Relaxed crystal structures

Gd2Mo3O12 (Pba2), relaxed in r2SCAN:
{"group": "Pba2", "cell": {"a": 10.443, "b": 10.404, "c": 10.712}, "sites": [["Gd", "4c", 0.0049, 0.1889, 0], ["Gd", "4c", 0.1886, 0.4924, 0.4744], ["Mo", "4c", 0.0123, 0.2056, 0.3808], ["Mo", "4c", 0.2069, 0.5031, 0.0944], ["Mo", "4c", 0.2426, 0.7419, 0.7376], ["O", "4c", 0.0058, 0.6288, 0.4261], ["O", "4c", 0.0108, 0.1924, 0.2178], ["O", "4c", 0.117, 0.384, 0.0178], ["O", "4c", 0.125, 0.8165, 0.8308], ["O", "4c", 0.1282, 0.9934, 0.0464], ["O", "4c", 0.1121, 0.8859, 0.4461], ["O", "4c", 0.1442, 0.1696, 0.8371], ["O", "4c", 0.1544, 0.6587, 0.057], ["O", "4c", 0.1644, 0.1568, 0.4323], ["O", "4c", 0.1709, 0.623, 0.6439], ["O", "4c", 0.1822, 0.3548, 0.6393], ["O", "4c", 0.1959, 0.4775, 0.2559]]}

Mn3MoO6 (R-3), relaxed in r2SCAN:
{"group": "R-3", "cell": {"a": 8.81, "c": 10.218}, "sites": [["Mn", "18f", 0.0392, 0.2695, 0.2084], ["Mo", "3a", 0, 0, 0], ["Mo", "3b", 0, 0, 0.5], ["O", "18f", 0.0203, 0.1941, 0.3976], ["O", "18f", 0.1822, 0.1667, 0.115]]}

Fe2MoO6 (Pbcn), relaxed in r2SCAN:
{"group": "Pbcn", "cell": {"a": 13.835, "b": 5.65, "c": 4.879}, "sites": [["Mo", "4c", 0, 0.1862, 0.25], ["Fe", "8d", 0.1784, 0.3296, 0.7551], ["O", "8d", 0.0849, 0.375, 0.4146], ["O", "8d", 0.0741, 0.1132, 0.9341], ["O", "8d", 0.2585, 0.113, 0.5921]]}

Cr2MoO6 (Pbcn), relaxed in r2SCAN:
{"group": "Pbcn", "cell": {"a": 13.574, "b": 5.553, "c": 4.891}, "sites": [["Mo", "4c", 0, 0.18, 0.25], ["Cr", "8d", 0.1762, 0.3527, 0.7548], ["O", "8d", 0.0881, 0.3781, 0.411], ["O", "8d", 0.0743, 0.1165, 0.9292], ["O", "8d", 0.2549, 0.1124, 0.5879]]}

Mn2MoO6 (Pbcn), relaxed in r2SCAN:
{"group": "Pbcn", "cell": {"a": 13.666, "b": 5.566, "c": 4.904}, "sites": [["Mo", "4c", 0, 0.1774, 0.25], ["Mn", "8d", 0.1739, 0.3425, 0.7486], ["O", "8d", 0.0878, 0.3774, 0.411], ["O", "8d", 0.0754, 0.1156, 0.9277], ["O", "8d", 0.2582, 0.1101, 0.5806]]}

Mn2TeO6 (Pbcn), relaxed in r2SCAN:
{"group": "Pbcn", "cell": {"a": 13.7, "b": 5.544, "c": 5.045}, "sites": [["Te", "4c", 0, 0.1753, 0.25], ["Mn", "8d", 0.1758, 0.3515, 0.744], ["O", "8d", 0.0917, 0.394, 0.4184], ["O", "8d", 0.0765, 0.1103, 0.918], ["O", "8d", 0.2567, 0.1193, 0.5763]]}

Mn3MoO6 (R3), relaxed in HSE06:
{"group": "R3", "cell": {"a": 5.301, "c": 14.085}, "sites": [["Mo", "3a", 0, 0, 0.346], ["Mn", "3a", 0, 0, 0.1362], ["Mn", "3a", 0, 0, 0.6231], ["Mn", "3a", 0, 0, 0.8566], ["O", "9b", 0.2899, 0.0138, 0.2489], ["O", "9b", 0.6983, 0.046, 0.74]]}

Ni3MoO6 (R3), relaxed in r2SCAN:
{"group": "R3", "cell": {"a": 5.024, "c": 13.801}, "sites": [["Mo", "3a", 0, 0, 0.345], ["Ni", "3a", 0, 0, 0.1462], ["Ni", "3a", 0, 0, 0.6406], ["Ni", "3a", 0, 0, 0.8461], ["O", "9b", 0.3019, 0.0068, 0.2457], ["O", "9b", 0.688, 0.0196, 0.7421]]}

Ni2Mo3O8 (P63mc), relaxed in r2SCAN:
{"group": "P6_3mc", "cell": {"a": 5.725, "c": 9.915}, "sites": [["Ni", "2b", "1/3", "2/3", 0.949], ["Ni", "2b", "1/3", "2/3", 0.5103], ["Mo", "6c", 0.1456, 0.8544, 0.2471], ["O", "2a", 0, 0, 0.389], ["O", "2b", "1/3", "2/3", 0.1449], ["O", "6c", 0.4894, 0.5106, 0.3644], ["O", "6c", 0.1696, 0.8304, 0.6305]]}
